Relaxed crystal structures

Tb2NiB10 (Pbam), relaxed in r2SCAN:
{"group": "Pbam", "cell": {"a": 5.543, "b": 11.059, "c": 4.139}, "sites": [["Tb", "4g", 0.1868, 0.3629, 0], ["Ni", "2b", 0, 0, 0.5], ["B", "4h", 0.0287, 0.1863, 0.5], ["B", "4h", 0.1266, 0.5407, 0.5], ["B", "4h", 0.1599, 0.6985, 0.5], ["B", "8i", 0.2006, 0.1141, 0.1987]]}

Pr2IrB10 (Pbam), relaxed in r2SCAN:
{"group": "Pbam", "cell": {"a": 5.754, "b": 11.479, "c": 4.233}, "sites": [["Pr", "4g", 0.2077, 0.3665, 0], ["Ir", "2b", 0, 0, 0.5], ["B", "4h", 0.0542, 0.1924, 0.5], ["B", "4h", 0.1199, 0.5431, 0.5], ["B", "4h", 0.1397, 0.6969, 0.5], ["B", "8i", 0.2168, 0.118, 0.2003]]}

Ba2PtB10 (Pbam), relaxed in r2SCAN:
{"group": "Pbam", "cell": {"a": 5.918, "b": 11.785, "c": 4.379}, "sites": [["Ba", "4g", 0.2013, 0.3639, 0], ["Pt", "2b", 0, 0, 0.5], ["B", "4h", 0.0524, 0.1918, 0.5], ["B", "4h", 0.1221, 0.5454, 0.5], ["B", "4h", 0.1491, 0.6955, 0.5], ["B", "8i", 0.2111, 0.1166, 0.2059]]}
